Relaxed structures from a DFT study of an adlayer of atomic P on Rh(211)

They can include metastable forms and reference structures, such as a clean host or a free molecule. Learned potentials proposed many of the starting structures, and made any amorphous part.

A slab (P14Rh72), relaxed in rev-vdW-DF2 with the first 36 atoms held:
86
Lattice="10.4379 0 0 -2.0876 10.227 0 0 0 25" pbc="T T F"
Rh 9.394 0.852 6
Rh 7.307 2.557 6
Rh 5.219 4.261 6
Rh 3.131 5.966 6
Rh 1.044 7.67 6
Rh -1.044 9.375 6
Rh 3.479 0 6.778
Rh 1.392 1.704 6.778
Rh -0.696 3.409 6.778
Rh 7.654 5.114 6.778
Rh 5.567 6.818 6.778
Rh 3.479 8.523 6.778
Rh 5.915 0.852 7.556
Rh 3.827 2.557 7.556
Rh 1.74 4.261 7.556
Rh -0.348 5.966 7.556
Rh 8.002 7.67 7.556
Rh 5.915 9.375 7.556
Rh 0 0 8.334
Rh 8.35 1.704 8.334
Rh 6.263 3.409 8.334
Rh 4.175 5.114 8.334
Rh 2.088 6.818 8.334
Rh 0 8.523 8.334
Rh 2.436 0.852 9.112
Rh 0.348 2.557 9.112
Rh 8.698 4.261 9.112
Rh 6.611 5.966 9.112
Rh 4.523 7.67 9.112
Rh 2.436 9.375 9.112
Rh 6.959 0 9.89
Rh 4.871 1.704 9.89
Rh 2.783 3.409 9.89
Rh 0.696 5.114 9.89
Rh -1.392 6.818 9.89
Rh 6.959 8.523 9.89
Rh 9.396 0.841 10.613
Rh 7.31 2.552 10.6
Rh 5.214 4.263 10.6
Rh 3.12 5.965 10.613
Rh 1.041 7.658 10.61
Rh -1.055 9.369 10.61
Rh 3.486 0.008 11.433
Rh -0.686 3.416 11.438
Rh 7.654 5.114 11.438
Rh 5.571 6.829 11.438
Rh 1.387 1.692 11.458
Rh 3.468 8.515 11.459
Rh 5.901 0.843 12.196
Rh 3.821 2.541 12.197
Rh 1.73 4.245 12.208
Rh -0.361 5.946 12.21
Rh 7.985 7.654 12.209
Rh 5.902 9.361 12.208
Rh 8.339 1.737 12.903
Rh 6.268 3.415 12.95
Rh 4.209 5.109 12.902
Rh 0.007 8.531 12.863
Rh 2.064 6.803 13.022
Rh 8.341 10.203 13.02
Rh 0.32 2.534 13.922
Rh 8.682 4.268 13.936
Rh 6.62 5.951 13.936
Rh 4.506 7.637 13.924
Rh 2.434 0.828 13.965
Rh 2.411 9.367 13.964
Rh 7.088 0.173 14.671
Rh 4.964 1.821 14.714
Rh 2.927 3.574 14.671
Rh -1.202 7.05 14.709
Rh 0.727 5.126 14.838
Rh 6.965 8.558 14.835
P 9.399 0.883 14.9
P 7.291 2.545 14.921
P 5.212 4.244 14.918
P 3.161 5.977 14.902
P -0.995 9.415 14.948
P 1.074 7.724 14.95
P 3.017 1.653 16.026
P 1.022 3.142 16.012
P 9.177 5.066 16.029
P 7.303 6.598 16.028
P 4.965 8.445 16.013
P 3.104 10.102 16.024
P 1.837 6.467 16.588
P 8.057 9.911 16.585

A slab (P18Rh72), relaxed in rev-vdW-DF2 with the first 36 atoms held:
90
Lattice="10.4379 0 0 -2.0876 10.227 0 0 0 25" pbc="T T F"
Rh 9.394 0.852 6
Rh 7.307 2.557 6
Rh 5.219 4.261 6
Rh 3.131 5.966 6
Rh 1.044 7.67 6
Rh -1.044 9.375 6
Rh 3.479 0 6.778
Rh 1.392 1.704 6.778
Rh -0.696 3.409 6.778
Rh 7.654 5.114 6.778
Rh 5.567 6.818 6.778
Rh 3.479 8.523 6.778
Rh 5.915 0.852 7.556
Rh 3.827 2.557 7.556
Rh 1.74 4.261 7.556
Rh -0.348 5.966 7.556
Rh 8.002 7.67 7.556
Rh 5.915 9.375 7.556
Rh 0 0 8.334
Rh 8.35 1.704 8.334
Rh 6.263 3.409 8.334
Rh 4.175 5.114 8.334
Rh 2.088 6.818 8.334
Rh 0 8.523 8.334
Rh 2.436 0.852 9.112
Rh 0.348 2.557 9.112
Rh 8.698 4.261 9.112
Rh 6.611 5.966 9.112
Rh 4.523 7.67 9.112
Rh 2.436 9.375 9.112
Rh 6.959 0 9.89
Rh 4.871 1.704 9.89
Rh 2.783 3.409 9.89
Rh 0.696 5.114 9.89
Rh -1.392 6.818 9.89
Rh 6.959 8.523 9.89
Rh 9.398 0.845 10.597
Rh 7.299 2.559 10.598
Rh 5.222 4.254 10.598
Rh 3.124 5.968 10.598
Rh 1.048 7.664 10.598
Rh -1.051 9.377 10.598
Rh 3.491 0.014 11.447
Rh -0.685 3.423 11.446
Rh 5.578 6.831 11.446
Rh 1.389 1.701 11.457
Rh 7.651 5.11 11.457
Rh 3.476 8.519 11.457
Rh 5.905 0.833 12.215
Rh 3.81 2.543 12.215
Rh 1.73 4.242 12.215
Rh -0.365 5.952 12.215
Rh 7.992 7.651 12.215
Rh 5.898 9.361 12.215
Rh 8.363 1.72 12.858
Rh 4.188 5.129 12.859
Rh 0.012 8.538 12.859
Rh 6.252 3.396 12.986
Rh 2.077 6.804 12.986
Rh 8.34 10.214 12.986
Rh 2.415 0.839 13.968
Rh 0.34 2.534 13.971
Rh 8.677 4.248 13.968
Rh 6.601 5.942 13.972
Rh 4.502 7.656 13.969
Rh 2.427 9.351 13.97
Rh 7.146 0.23 14.73
Rh 2.972 3.639 14.732
Rh -1.204 7.047 14.73
Rh 4.896 1.736 14.847
Rh 0.722 5.142 14.848
Rh 6.984 8.552 14.847
P 9.409 0.846 14.873
P 7.299 2.57 14.871
P 5.234 4.254 14.874
P 3.124 5.979 14.873
P 1.058 7.663 14.872
P -1.051 9.388 14.872
P 3.003 1.268 16.17
P 0.63 3.196 16.177
P 9.265 4.678 16.169
P 6.893 6.606 16.177
P 5.09 8.088 16.169
P 2.72 10.014 16.174
P 5.987 3.067 16.586
P 1.81 6.477 16.586
P 8.074 9.885 16.586
P 2.681 3.294 17.056
P 8.944 6.703 17.056
P 4.77 10.114 17.055

A slab (P18Rh72), relaxed in rev-vdW-DF2 with the first 36 atoms held:
90
Lattice="10.4379 0 0 -2.0876 10.227 0 0 0 25" pbc="T T F"
Rh 9.394 0.852 6
Rh 7.307 2.557 6
Rh 5.219 4.261 6
Rh 3.131 5.966 6
Rh 1.044 7.67 6
Rh -1.044 9.375 6
Rh 3.479 0 6.778
Rh 1.392 1.704 6.778
Rh -0.696 3.409 6.778
Rh 7.654 5.114 6.778
Rh 5.567 6.818 6.778
Rh 3.479 8.523 6.778
Rh 5.915 0.852 7.556
Rh 3.827 2.557 7.556
Rh 1.74 4.261 7.556
Rh -0.348 5.966 7.556
Rh 8.002 7.67 7.556
Rh 5.915 9.375 7.556
Rh 0 0 8.334
Rh 8.35 1.704 8.334
Rh 6.263 3.409 8.334
Rh 4.175 5.114 8.334
Rh 2.088 6.818 8.334
Rh 0 8.523 8.334
Rh 2.436 0.852 9.112
Rh 0.348 2.557 9.112
Rh 8.698 4.261 9.112
Rh 6.611 5.966 9.112
Rh 4.523 7.67 9.112
Rh 2.436 9.375 9.112
Rh 6.959 0 9.89
Rh 4.871 1.704 9.89
Rh 2.783 3.409 9.89
Rh 0.696 5.114 9.89
Rh -1.392 6.818 9.89
Rh 6.959 8.523 9.89
Rh 9.389 0.858 10.604
Rh 7.295 2.541 10.615
Rh 5.216 4.248 10.611
Rh 3.125 5.958 10.602
Rh 1.042 7.666 10.61
Rh -1.048 9.362 10.598
Rh 1.395 1.697 11.448
Rh 9.736 3.411 11.446
Rh 7.661 5.117 11.443
Rh 5.578 6.831 11.448
Rh 3.487 8.538 11.435
Rh 1.404 10.221 11.435
Rh 3.823 2.532 12.202
Rh 1.717 4.234 12.213
Rh -0.35 5.969 12.205
Rh 7.989 7.657 12.202
Rh 5.897 9.369 12.211
Rh 5.89 0.817 12.253
Rh 4.188 5.103 12.934
Rh 2.095 6.883 12.944
Rh 8.347 10.196 12.93
Rh 8.366 1.701 12.973
Rh 6.263 3.43 12.972
Rh 0.024 8.553 12.956
Rh 2.474 0.844 13.853
Rh 8.769 4.3 13.949
Rh 6.61 5.982 13.892
Rh 4.545 7.74 13.915
Rh 0.323 2.474 14.028
Rh 2.844 3.441 14.72
P 3.207 6.047 14.717
Rh 7.03 8.607 14.738
Rh 4.93 1.811 14.8
P 7.184 2.437 14.804
Rh 0.782 5.215 14.776
Rh -1.313 6.989 14.809
P 0.864 7.478 14.836
Rh 2.281 9.159 14.85
Rh 7.095 0.142 14.904
P 9.357 0.718 14.879
P 5.106 4.168 14.891
P -1.106 9.361 14.886
P 7.667 5.329 15.786
P 1.737 1.852 15.947
P -0.441 3.622 15.877
P 3.572 0.532 16.216
P 5.468 7.216 16.202
P 3.944 8.837 16.325
P 2.454 5.022 16.449
P 7.717 3.306 16.751
P 7.11 8.369 17.122
P 5.102 1.769 17.245
P 8.607 6.745 17.162
P 6.818 0.396 17.334

A slab (P18Rh72), relaxed in rev-vdW-DF2 with the first 36 atoms held:
90
Lattice="10.4379 0 0 -2.0876 10.227 0 0 0 25" pbc="T T F"
Rh 9.394 0.852 6
Rh 7.307 2.557 6
Rh 5.219 4.261 6
Rh 3.131 5.966 6
Rh 1.044 7.67 6
Rh -1.044 9.375 6
Rh 3.479 0 6.778
Rh 1.392 1.704 6.778
Rh -0.696 3.409 6.778
Rh 7.654 5.114 6.778
Rh 5.567 6.818 6.778
Rh 3.479 8.523 6.778
Rh 5.915 0.852 7.556
Rh 3.827 2.557 7.556
Rh 1.74 4.261 7.556
Rh -0.348 5.966 7.556
Rh 8.002 7.67 7.556
Rh 5.915 9.375 7.556
Rh 0 0 8.334
Rh 8.35 1.704 8.334
Rh 6.263 3.409 8.334
Rh 4.175 5.114 8.334
Rh 2.088 6.818 8.334
Rh 0 8.523 8.334
Rh 2.436 0.852 9.112
Rh 0.348 2.557 9.112
Rh 8.698 4.261 9.112
Rh 6.611 5.966 9.112
Rh 4.523 7.67 9.112
Rh 2.436 9.375 9.112
Rh 6.959 0 9.89
Rh 4.871 1.704 9.89
Rh 2.783 3.409 9.89
Rh 0.696 5.114 9.89
Rh -1.392 6.818 9.89
Rh 6.959 8.523 9.89
Rh 9.393 0.856 10.6
Rh 7.288 2.55 10.622
Rh 5.212 4.25 10.603
Rh 3.126 5.949 10.606
Rh 1.041 7.658 10.606
Rh -1.048 9.36 10.587
Rh 3.491 0.005 11.431
Rh 1.396 1.714 11.444
Rh 7.66 5.12 11.442
Rh 5.575 6.834 11.426
Rh 3.479 8.533 11.43
Rh 9.725 3.399 11.486
Rh 3.827 2.556 12.199
Rh 1.705 4.224 12.232
Rh -0.354 5.94 12.238
Rh 8.01 7.661 12.187
Rh 5.912 9.374 12.191
Rh 5.875 0.803 12.265
Rh 2.111 6.84 12.938
Rh 0.042 8.541 12.926
Rh -2.052 10.222 12.911
Rh 8.32 1.668 12.966
Rh 6.275 3.428 12.975
Rh 4.188 5.153 12.958
Rh 2.516 0.812 13.794
Rh 4.573 7.724 13.803
Rh 6.659 6.049 13.86
Rh 8.691 4.225 14.108
Rh 0.31 2.413 14.314
Rh 2.823 3.446 14.739
Rh 2.38 9.182 14.669
P 9.312 0.706 14.795
Rh 4.984 1.832 14.828
P 5.017 4.12 14.806
Rh 0.807 5.213 14.812
P 3.082 5.922 14.848
Rh -1.279 7 14.758
P 0.921 7.496 14.815
Rh 7.097 8.652 14.758
P 7.254 2.486 14.862
P -1.048 9.366 14.871
Rh 7.099 0.141 15.033
P 7.666 5.356 15.806
P 5.503 7.296 15.925
P 3.481 0.506 16.015
P -0.409 3.726 16.126
P 1.639 2.031 16.219
P 3.799 8.723 16.402
P 5.556 5.125 16.716
P 1.83 4.234 16.795
P 8.73 6.729 17.111
P 7.113 8.242 17.153
P 4.969 1.654 17.25
P 6.694 0.306 17.392

A slab (P22Rh72), relaxed in rev-vdW-DF2 with the first 36 atoms held:
94
Lattice="10.4379 0 0 -2.0876 10.227 0 0 0 25" pbc="T T F"
Rh 9.394 0.852 6
Rh 7.307 2.557 6
Rh 5.219 4.261 6
Rh 3.131 5.966 6
Rh 1.044 7.67 6
Rh -1.044 9.375 6
Rh 3.479 0 6.778
Rh 1.392 1.704 6.778
Rh -0.696 3.409 6.778
Rh 7.654 5.114 6.778
Rh 5.567 6.818 6.778
Rh 3.479 8.523 6.778
Rh 5.915 0.852 7.556
Rh 3.827 2.557 7.556
Rh 1.74 4.261 7.556
Rh -0.348 5.966 7.556
Rh 8.002 7.67 7.556
Rh 5.915 9.375 7.556
Rh 0 0 8.334
Rh 8.35 1.704 8.334
Rh 6.263 3.409 8.334
Rh 4.175 5.114 8.334
Rh 2.088 6.818 8.334
Rh 0 8.523 8.334
Rh 2.436 0.852 9.112
Rh 0.348 2.557 9.112
Rh 8.698 4.261 9.112
Rh 6.611 5.966 9.112
Rh 4.523 7.67 9.112
Rh 2.436 9.375 9.112
Rh 6.959 0 9.89
Rh 4.871 1.704 9.89
Rh 2.783 3.409 9.89
Rh 0.696 5.114 9.89
Rh -1.392 6.818 9.89
Rh 6.959 8.523 9.89
Rh 9.39 0.848 10.616
Rh 7.3 2.553 10.619
Rh 5.215 4.25 10.629
Rh 3.131 5.96 10.618
Rh 1.04 7.67 10.609
Rh -1.048 9.372 10.604
Rh 3.48 0.015 11.435
Rh 1.403 1.701 11.45
Rh 9.739 3.419 11.439
Rh 7.653 5.115 11.436
Rh 5.573 6.813 11.447
Rh 3.482 8.52 11.461
Rh 5.895 0.835 12.204
Rh 3.807 2.526 12.227
Rh 1.734 4.241 12.202
Rh -0.369 5.961 12.198
Rh 8.007 7.658 12.198
Rh 5.898 9.355 12.198
Rh 0.009 8.557 12.919
Rh 0.025 0.003 12.965
Rh 8.354 1.733 12.959
Rh 6.293 3.433 13.024
Rh 4.2 5.121 12.973
Rh 2.066 6.814 12.964
Rh 0.323 2.54 13.844
Rh 8.712 4.315 13.923
Rh 6.692 5.992 13.936
Rh 2.409 9.371 13.86
Rh 4.455 7.627 13.97
Rh 2.416 0.825 14.124
Rh 7.012 8.57 14.639
Rh 7.052 0.042 14.728
Rh 0.705 5.192 14.656
Rh 4.93 1.783 14.814
Rh 2.842 3.556 14.806
P 5.046 4.072 14.841
Rh -1.235 7.024 14.836
P 9.319 0.67 14.856
P 7.173 2.29 14.862
P 2.935 5.878 14.913
P 0.989 7.573 14.891
P -1.186 9.304 14.943
P 5.631 6.965 15.755
P -0.355 3.423 15.872
P 7.747 5.053 15.936
P 1.388 1.958 15.991
P 3.388 8.898 15.971
P 3.653 0.024 16.129
P 2.305 7.085 16.749
P 0.17 0.225 16.765
P 8.101 2.909 16.806
P 5.607 4.965 16.81
P 0.372 5.112 17.103
P 8.997 6.409 17.13
P 6.577 8.424 17.087
P 4.94 9.934 17.124
P 4.567 1.746 17.174
P 2.814 3.123 17.194

A slab (P22Rh72), relaxed in rev-vdW-DF2 with the first 36 atoms held:
94
Lattice="10.4379 0 0 -2.0876 10.227 0 0 0 25" pbc="T T F"
Rh 9.394 0.852 6
Rh 7.307 2.557 6
Rh 5.219 4.261 6
Rh 3.131 5.966 6
Rh 1.044 7.67 6
Rh -1.044 9.375 6
Rh 3.479 0 6.778
Rh 1.392 1.704 6.778
Rh -0.696 3.409 6.778
Rh 7.654 5.114 6.778
Rh 5.567 6.818 6.778
Rh 3.479 8.523 6.778
Rh 5.915 0.852 7.556
Rh 3.827 2.557 7.556
Rh 1.74 4.261 7.556
Rh -0.348 5.966 7.556
Rh 8.002 7.67 7.556
Rh 5.915 9.375 7.556
Rh 0 0 8.334
Rh 8.35 1.704 8.334
Rh 6.263 3.409 8.334
Rh 4.175 5.114 8.334
Rh 2.088 6.818 8.334
Rh 0 8.523 8.334
Rh 2.436 0.852 9.112
Rh 0.348 2.557 9.112
Rh 8.698 4.261 9.112
Rh 6.611 5.966 9.112
Rh 4.523 7.67 9.112
Rh 2.436 9.375 9.112
Rh 6.959 0 9.89
Rh 4.871 1.704 9.89
Rh 2.783 3.409 9.89
Rh 0.696 5.114 9.89
Rh -1.392 6.818 9.89
Rh 6.959 8.523 9.89
Rh 9.382 0.843 10.639
Rh 7.303 2.538 10.633
Rh 5.22 4.25 10.624
Rh 3.123 5.958 10.611
Rh 1.046 7.663 10.617
Rh -1.051 9.37 10.624
Rh 1.398 1.682 11.434
Rh 9.74 3.411 11.393
Rh 7.648 5.118 11.437
Rh 5.567 6.827 11.441
Rh 3.49 0.004 11.452
Rh 3.475 8.527 11.45
Rh 5.912 0.856 12.24
Rh 3.832 2.514 12.229
Rh 1.739 4.258 12.174
Rh -0.356 5.977 12.17
Rh 7.964 7.677 12.225
Rh 5.909 9.377 12.22
Rh 6.29 3.383 12.933
Rh 10.395 0.013 12.976
Rh 4.177 5.107 12.96
Rh 2.094 6.824 12.993
Rh 0.008 8.573 12.963
Rh 8.352 1.716 13.054
Rh 0.338 2.596 13.68
Rh 8.763 4.277 13.765
Rh 4.541 7.66 13.888
Rh 2.33 0.867 14.01
Rh 6.639 5.895 14.01
Rh 2.387 9.458 14.045
Rh 6.977 0.032 14.63
Rh -1.37 6.901 14.617
Rh 2.855 3.414 14.654
P 5.141 4.184 14.843
Rh 0.774 5.169 14.85
P 0.878 7.469 14.791
P 3.045 5.718 14.892
P -1.161 9.232 14.906
Rh 7.054 8.829 14.991
Rh 5.227 1.97 15.081
P 8.345 1.684 15.392
P -0.533 3.39 15.733
P 1.271 1.971 15.813
P 7.752 4.812 15.757
P 5.687 7.038 15.776
P 3.58 8.596 15.824
P 3.527 0.276 15.864
P 9.661 0.285 16.619
P 6.846 2.782 16.643
P 4.439 5.336 16.696
P 8.743 6.429 16.914
P 1.29 7.613 16.989
P -0.101 9.328 17.044
P 4.653 10.065 17.034
P 2.684 3.209 17.063
P 0.326 5.549 17.204
P 4.304 1.72 17.32
P 6.4 8.678 17.349

A slab (P22Rh72), relaxed in rev-vdW-DF2 with the first 36 atoms held:
94
Lattice="10.4379 0 0 -2.0876 10.227 0 0 0 25" pbc="T T F"
Rh 9.394 0.852 6
Rh 7.307 2.557 6
Rh 5.219 4.261 6
Rh 3.131 5.966 6
Rh 1.044 7.67 6
Rh -1.044 9.375 6
Rh 3.479 0 6.778
Rh 1.392 1.704 6.778
Rh -0.696 3.409 6.778
Rh 7.654 5.114 6.778
Rh 5.567 6.818 6.778
Rh 3.479 8.523 6.778
Rh 5.915 0.852 7.556
Rh 3.827 2.557 7.556
Rh 1.74 4.261 7.556
Rh -0.348 5.966 7.556
Rh 8.002 7.67 7.556
Rh 5.915 9.375 7.556
Rh 0 0 8.334
Rh 8.35 1.704 8.334
Rh 6.263 3.409 8.334
Rh 4.175 5.114 8.334
Rh 2.088 6.818 8.334
Rh 0 8.523 8.334
Rh 2.436 0.852 9.112
Rh 0.348 2.557 9.112
Rh 8.698 4.261 9.112
Rh 6.611 5.966 9.112
Rh 4.523 7.67 9.112
Rh 2.436 9.375 9.112
Rh 6.959 0 9.89
Rh 4.871 1.704 9.89
Rh 2.783 3.409 9.89
Rh 0.696 5.114 9.89
Rh -1.392 6.818 9.89
Rh 6.959 8.523 9.89
Rh 9.386 0.853 10.621
Rh 7.307 2.537 10.595
Rh 5.22 4.253 10.608
Rh 3.112 5.971 10.603
Rh 1.028 7.668 10.622
Rh -1.054 9.365 10.615
Rh 3.483 0.007 11.444
Rh 1.395 1.706 11.44
Rh -0.688 3.397 11.443
Rh 7.652 5.111 11.435
Rh 5.566 6.82 11.43
Rh 3.482 8.536 11.441
Rh 5.922 0.858 12.225
Rh 3.825 2.541 12.211
Rh 1.74 4.24 12.217
Rh -0.357 5.955 12.181
Rh 7.982 7.649 12.225
Rh 5.881 9.371 12.222
Rh 6.295 3.361 12.926
Rh 4.179 5.099 12.895
Rh 0 0.023 12.972
Rh 8.317 1.739 12.964
Rh 2.11 6.839 12.956
Rh 0.002 8.56 12.99
Rh 8.696 4.286 13.779
Rh 2.469 0.903 13.915
Rh 4.525 7.589 13.883
Rh 6.6 5.879 14.027
Rh 2.552 9.429 14
Rh 0.327 2.608 14.052
Rh 0.753 5.243 14.72
Rh 6.941 8.582 14.657
P 9.359 0.829 14.824
Rh 3.004 3.639 14.834
P 5.257 4.108 14.752
P 0.887 7.565 14.773
P 3.013 5.92 14.93
Rh -1.347 6.899 14.913
P -1.28 9.238 14.874
Rh 7.158 0.286 15.019
Rh 5.088 1.833 14.961
P 3.595 0.192 15.771
P 1.624 1.895 15.839
P 7.912 5.073 15.827
P 3.807 8.658 15.793
P -0.642 3.689 15.876
P 5.692 7.006 15.887
P 0.147 0.242 16.699
P 7.882 1.714 16.797
P 6.109 3.047 16.817
P 0.978 8.166 16.934
P 0.787 5.27 17.07
P 2.785 6.868 17.115
P 6.954 8.607 17.092
P 2.795 3.148 17.188
P -0.819 6.809 17.272
P 4.453 1.617 17.351
P 5.096 9.864 17.379

A slab (P22Rh72), relaxed in rev-vdW-DF2 with the first 36 atoms held:
94
Lattice="10.4379 0 0 -2.0876 10.227 0 0 0 25" pbc="T T F"
Rh 9.394 0.852 6
Rh 7.307 2.557 6
Rh 5.219 4.261 6
Rh 3.131 5.966 6
Rh 1.044 7.67 6
Rh -1.044 9.375 6
Rh 3.479 0 6.778
Rh 1.392 1.704 6.778
Rh -0.696 3.409 6.778
Rh 7.654 5.114 6.778
Rh 5.567 6.818 6.778
Rh 3.479 8.523 6.778
Rh 5.915 0.852 7.556
Rh 3.827 2.557 7.556
Rh 1.74 4.261 7.556
Rh -0.348 5.966 7.556
Rh 8.002 7.67 7.556
Rh 5.915 9.375 7.556
Rh 0 0 8.334
Rh 8.35 1.704 8.334
Rh 6.263 3.409 8.334
Rh 4.175 5.114 8.334
Rh 2.088 6.818 8.334
Rh 0 8.523 8.334
Rh 2.436 0.852 9.112
Rh 0.348 2.557 9.112
Rh 8.698 4.261 9.112
Rh 6.611 5.966 9.112
Rh 4.523 7.67 9.112
Rh 2.436 9.375 9.112
Rh 6.959 0 9.89
Rh 4.871 1.704 9.89
Rh 2.783 3.409 9.89
Rh 0.696 5.114 9.89
Rh -1.392 6.818 9.89
Rh 6.959 8.523 9.89
Rh 9.392 0.837 10.607
Rh 7.295 2.561 10.6
Rh 5.209 4.265 10.601
Rh 3.129 5.95 10.607
Rh 1.033 7.675 10.6
Rh -1.054 9.379 10.601
Rh -0.677 3.403 11.424
Rh 3.499 8.516 11.425
Rh 3.481 0.008 11.456
Rh 1.39 1.71 11.451
Rh 7.656 5.122 11.456
Rh 5.565 6.823 11.451
Rh 5.907 0.824 12.183
Rh 3.807 2.554 12.203
Rh -0.356 5.938 12.183
Rh 7.982 7.668 12.203
Rh 5.906 9.327 12.25
Rh 1.73 4.214 12.25
Rh 8.405 1.714 12.897
Rh 2.142 6.826 12.896
Rh 0.04 0.033 12.966
Rh 6.224 3.435 12.951
Rh 4.215 5.147 12.966
Rh -0.039 8.548 12.951
Rh 2.478 0.873 13.937
Rh 8.729 4.177 13.864
Rh 6.653 5.987 13.937
Rh 2.465 9.29 13.863
Rh 6.994 0.06 14.656
Rh 4.943 1.685 14.712
P 7.247 2.503 14.714
Rh 0.732 5.174 14.656
Rh -1.32 6.799 14.712
P 0.984 7.617 14.714
P 9.158 0.684 14.805
Rh 0.336 2.378 14.783
P 2.896 5.798 14.806
Rh 4.511 7.492 14.783
Rh 3.024 3.538 14.877
Rh 7.199 8.651 14.877
P 5.258 4.424 15.018
P -1.006 9.539 15.018
P 9.077 4.707 16.082
P 2.815 9.821 16.081
P 3.256 1.152 16.216
P 7.431 6.266 16.217
P 6.078 2.937 16.522
P -0.185 8.051 16.522
P 1.347 3.381 16.614
P 5.522 8.492 16.615
P 0.821 0.946 16.713
P 9.241 1.833 16.705
P 4.997 6.06 16.713
P 2.977 6.949 16.704
P 6.786 0.233 17.118
P 0.522 5.347 17.119
P 3.442 3.112 17.26
P 7.618 8.226 17.26

A slab (P24Rh72), relaxed in rev-vdW-DF2 with the first 36 atoms held:
96
Lattice="10.4379 0 0 -2.0876 10.227 0 0 0 25" pbc="T T F"
Rh 9.394 0.852 6
Rh 7.307 2.557 6
Rh 5.219 4.261 6
Rh 3.131 5.966 6
Rh 1.044 7.67 6
Rh -1.044 9.375 6
Rh 3.479 0 6.778
Rh 1.392 1.704 6.778
Rh -0.696 3.409 6.778
Rh 7.654 5.114 6.778
Rh 5.567 6.818 6.778
Rh 3.479 8.523 6.778
Rh 5.915 0.852 7.556
Rh 3.827 2.557 7.556
Rh 1.74 4.261 7.556
Rh -0.348 5.966 7.556
Rh 8.002 7.67 7.556
Rh 5.915 9.375 7.556
Rh 0 0 8.334
Rh 8.35 1.704 8.334
Rh 6.263 3.409 8.334
Rh 4.175 5.114 8.334
Rh 2.088 6.818 8.334
Rh 0 8.523 8.334
Rh 2.436 0.852 9.112
Rh 0.348 2.557 9.112
Rh 8.698 4.261 9.112
Rh 6.611 5.966 9.112
Rh 4.523 7.67 9.112
Rh 2.436 9.375 9.112
Rh 6.959 0 9.89
Rh 4.871 1.704 9.89
Rh 2.783 3.409 9.89
Rh 0.696 5.114 9.89
Rh -1.392 6.818 9.89
Rh 6.959 8.523 9.89
Rh 9.396 0.858 10.637
Rh 1.046 7.657 10.631
Rh -1.045 9.384 10.627
Rh 7.296 2.551 10.657
Rh 5.217 4.24 10.675
Rh 3.14 5.963 10.666
Rh 1.388 1.68 11.438
Rh 9.739 3.419 11.421
Rh 7.65 5.106 11.407
Rh 5.55 6.802 11.41
Rh 3.46 8.525 11.426
Rh 1.408 10.221 11.453
Rh 3.84 2.51 12.247
Rh 1.745 4.26 12.156
Rh -0.363 5.961 12.154
Rh 8.005 7.668 12.167
Rh 5.898 9.394 12.183
Rh 5.902 0.851 12.263
Rh -0.039 8.482 12.983
Rh 8.395 1.714 13.052
Rh 6.337 3.433 13.128
Rh 1.983 6.694 13.11
Rh 8.337 10.188 13.111
Rh 4.111 5.033 13.18
Rh 8.865 4.513 13.833
Rh 6.646 6.035 13.802
Rh 4.497 7.676 13.763
Rh 0.469 2.69 13.865
Rh 2.416 9.29 13.884
P 2.701 3.201 14.121
P 6.663 8.331 14.063
Rh 2.582 0.87 14.215
P 9.627 1.246 14.949
P 0.937 7.699 14.904
P -0.878 9.467 14.932
Rh 4.933 10.182 14.854
P 7.226 2.217 14.953
P 3.273 6.303 15.031
Rh 4.974 2.089 15.06
P 5.729 4.47 15.225
P 8.254 6.064 15.426
P -0.163 4.072 15.544
Rh 7.469 9.456 15.931
Rh 3.58 4.311 16.012
Rh 1.277 5.845 16.222
P 3.182 9.152 16.182
P 3.691 0.513 16.278
Rh -0.843 7.705 16.383
P 8.513 3.013 16.694
P 7.177 4.846 16.963
P 4.953 10.087 17.253
P 4.378 2.216 17.492
P 6.252 8.352 17.714
P 2.408 3.203 17.795
P 2.184 6.66 18.297
P 7.771 9.886 18.298
P 3.661 4.948 18.372
P 0.385 5.462 18.5
P -0.677 8.852 18.513
P 9.047 6.802 18.609
